Relaxed structures from a DFT study of the asymmetric 52.2° grain boundary (5 -11 3)/(-5 -9 7) (Σ31) in bcc Mo

They can include metastable forms and reference structures, such as a clean host or a free molecule. Learned potentials proposed many of the starting structures, and made any amorphous part.

A form of the boundary (Mo241), relaxed in r2SCAN:
241
Lattice="7.7178 0 0.0067 1.2863 16.0143 -0.0057 -2.2158 7.8128 30.9578" pbc="T T T"
Mo 3.859 10.54 0.043
Mo 2.572 15.606 0.184
Mo 7.719 4.642 0.345
Mo 6.431 9.715 0.43
Mo 5.142 14.777 0.558
Mo 2.577 3.818 0.729
Mo 1.281 8.886 0.803
Mo 7.717 13.953 0.93
Mo 5.15 2.991 1.105
Mo 3.866 8.058 1.201
Mo 2.574 13.129 1.306
Mo 7.723 2.172 1.481
Mo 6.432 7.225 1.601
Mo 5.147 12.298 1.693
Mo 2.571 1.343 1.855
Mo 1.286 6.395 1.98
Mo 7.701 11.473 2.035
Mo 6.44 16.54 2.224
Mo 3.861 5.571 2.358
Mo 2.574 10.645 2.416
Mo 1.295 15.714 2.604
Mo 6.44 4.749 2.766
Mo 5.147 9.815 2.844
Mo 3.867 14.896 2.963
Mo 1.275 3.915 3.146
Mo 7.695 8.964 3.209
Mo 6.431 14.062 3.316
Mo 3.862 3.094 3.516
Mo 2.555 8.143 3.556
Mo 1.302 13.248 3.685
Mo 6.441 2.262 3.912
Mo 5.156 7.349 4.004
Mo 3.882 12.419 4.088
Mo 1.284 1.455 4.276
Mo 7.7 6.484 4.428
Mo 6.42 11.569 4.485
Mo 5.135 16.645 4.62
Mo 2.551 5.657 4.74
Mo 1.261 10.749 4.662
Mo 7.737 15.814 4.994
Mo 5.16 4.832 5.121
Mo 3.845 9.965 5.21
Mo 2.595 15.001 5.393
Mo -0.002 4.019 5.629
Mo 5.148 14.221 5.721
Mo 6.422 9.185 5.796
Mo 2.525 3.172 5.926
Mo 1.243 8.146 5.939
Mo 7.727 13.276 6.006
Mo 3.912 7.46 6.249
Mo 5.125 2.327 6.307
Mo 2.677 12.517 6.447
Mo 1.297 17.527 6.747
Mo 6.472 6.671 6.899
Mo 5.356 12.002 7.06
Mo 3.818 16.747 7.075
Mo 1.186 10.363 7.155
Mo 3.839 4.999 7.318
Mo 1.176 5.71 7.364
Mo 6.387 15.845 7.357
Mo 1.371 14.885 7.745
Mo 3.902 9.955 7.795
Mo 6.245 3.944 7.998
Mo 2.576 7.734 8.379
Mo 7.857 12.328 8.367
Mo 3.998 14.422 8.406
Mo 6.503 9.737 8.525
Mo 1.189 3.275 8.594
Mo 3.705 2.389 8.696
Mo 5.18 7.464 9.026
Mo 2.749 12.183 9.082
Mo 7.881 17.081 9.1
Mo 6.595 14.335 9.478
Mo 1.381 9.821 9.635
Mo 3.797 5.048 9.709
Mo 0.133 7.461 9.8
Mo 2.787 16.655 9.779
Mo 5.274 11.942 9.902
Mo 6.724 5.171 10.164
Mo 4.005 9.611 10.415
Mo 1.476 14.26 10.361
Mo 5.475 2.879 10.602
Mo 5.342 16.411 10.68
Mo 2.714 7.284 10.912
Mo 0.139 11.795 10.868
Mo 1.458 4.952 11.047
Mo 4.036 14.03 11.205
Mo 6.553 9.406 11.258
Mo 1.565 18.603 11.328
Mo 5.315 7.067 11.682
Mo 2.735 11.641 11.72
Mo 7.935 16.215 11.697
Mo 4.103 4.74 12.124
Mo 6.605 13.82 12.115
Mo 4.086 18.367 12.11
Mo 1.432 9.251 12.186
Mo 0.151 6.887 12.532
Mo 5.303 11.432 12.58
Mo 2.804 16.015 12.554
Mo 6.672 4.532 12.887
Mo 1.48 13.62 13.013
Mo 4.024 9.067 13.055
Mo 6.65 18.142 13.148
Mo 2.733 6.692 13.456
Mo 0.159 11.228 13.493
Mo 5.353 15.791 13.45
Mo 1.492 4.311 13.716
Mo 6.59 8.85 13.916
Mo 4.055 13.415 13.901
Mo 1.516 17.952 13.997
Mo 5.324 6.497 14.331
Mo 2.749 11.031 14.377
Mo 0.217 15.572 14.361
Mo 4.055 4.1 14.636
Mo 1.446 8.642 14.827
Mo 6.629 13.208 14.802
Mo 4.073 17.745 14.865
Mo 0.17 6.283 15.194
Mo 2.789 15.372 15.248
Mo 5.324 10.819 15.268
Mo 0.192 19.914 15.476
Mo 4.027 8.441 15.715
Mo 1.491 12.995 15.695
Mo 6.646 17.531 15.77
Mo 2.742 6.069 16.098
Mo 5.369 15.171 16.136
Mo 0.186 10.606 16.161
Mo 2.76 19.714 16.327
Mo 6.598 8.242 16.602
Mo 4.066 12.782 16.586
Mo 1.491 17.317 16.632
Mo 5.3 5.862 16.966
Mo 0.225 14.964 17.047
Mo 2.76 10.399 17.063
Mo 5.324 19.503 17.247
Mo 1.462 8.023 17.513
Mo 6.656 12.586 17.47
Mo 4.082 17.122 17.507
Mo 0.165 5.672 17.815
Mo 2.792 14.747 17.908
Mo 5.336 10.194 17.95
Mo 0.143 19.282 18.076
Mo 4.011 7.799 18.409
Mo 1.513 12.381 18.383
Mo 6.664 16.927 18.431
Mo 0.21 9.994 18.848
Mo 5.383 14.563 18.777
Mo 2.712 19.074 18.839
Mo 2.729 5.447 18.854
Mo 4.08 12.173 19.243
Mo -1.12 7.599 19.266
Mo 1.5 16.747 19.281
Mo 5.25 5.211 19.635
Mo 0.263 14.408 19.705
Mo 2.78 9.784 19.758
Mo 5.358 18.862 19.916
Mo 6.676 12.019 20.095
Mo 4.101 16.53 20.051
Mo 1.474 7.403 20.283
Mo 1.34 20.935 20.361
Mo 2.81 14.202 20.548
Mo 5.339 9.554 20.602
Mo 0.091 18.643 20.799
Mo 1.541 11.872 21.061
Mo 4.028 7.158 21.184
Mo 6.682 16.353 21.163
Mo 5.434 13.992 21.328
Mo 3.018 18.766 21.254
Mo 0.22 9.478 21.485
Mo -1.066 6.733 21.863
Mo 4.066 11.631 21.881
Mo 1.635 16.35 21.937
Mo 3.111 21.425 22.267
Mo 0.313 14.077 22.438
Mo 5.627 20.539 22.369
Mo 2.817 9.392 22.557
Mo -1.042 11.486 22.596
Mo 4.239 16.08 22.584
Mo 0.57 19.87 22.965
Mo 5.444 8.929 23.218
Mo 2.913 13.858 23.168
Mo 0.428 7.969 23.606
Mo 5.639 18.104 23.599
Mo 2.976 18.815 23.645
Mo 5.629 13.451 23.808
Mo 2.998 7.067 23.888
Mo 1.459 11.812 23.903
Mo 0.343 17.143 24.064
Mo 5.518 6.287 24.216
Mo 4.138 11.297 24.516
Mo 2.904 16.354 24.714
Mo 1.69 21.487 24.657
Mo -0.912 10.537 24.957
Mo 5.572 15.668 25.024
Mo 4.29 20.642 25.037
Mo 1.668 9.593 25.242
Mo 0.393 14.629 25.167
Mo 6.817 19.795 25.335
Mo 4.221 8.813 25.571
Mo 2.97 13.849 25.753
Mo 1.656 18.982 25.842
Mo -0.922 8 25.969
Mo 4.264 18.157 26.223
Mo 1.68 7.169 26.343
Mo 5.554 13.064 26.301
Mo 0.395 12.245 26.478
Mo -0.885 17.33 26.535
Mo 5.531 22.359 26.687
Mo 2.933 11.394 26.875
Mo 1.659 16.465 26.959
Mo 0.375 21.552 27.051
Mo 5.514 10.566 27.278
Mo 4.26 15.671 27.407
Mo 2.953 20.719 27.447
Mo 0.384 9.752 27.647
Mo -0.879 14.849 27.754
Mo 5.54 19.899 27.817
Mo 2.948 8.918 28
Mo 1.668 13.999 28.119
Mo 0.375 19.065 28.198
Mo 5.521 8.1 28.359
Mo 4.241 13.169 28.547
Mo 2.954 18.243 28.605
Mo 0.376 7.274 28.739
Mo -0.885 12.34 28.928
Mo 5.529 17.419 28.983
Mo 4.244 22.471 29.108
Mo 1.668 11.516 29.27
Mo 0.383 16.589 29.362
Mo -0.907 21.641 29.482
Mo 4.242 10.685 29.658
Mo 2.95 15.756 29.762
Mo 1.666 20.823 29.858
Mo -0.902 9.861 30.033
Mo 5.534 14.928 30.16
Mo 4.238 19.996 30.234
Mo 1.674 9.037 30.406
Mo 0.385 14.099 30.533
Mo -0.903 19.172 30.618
Mo 4.243 8.208 30.779
Mo 2.957 13.273 30.92
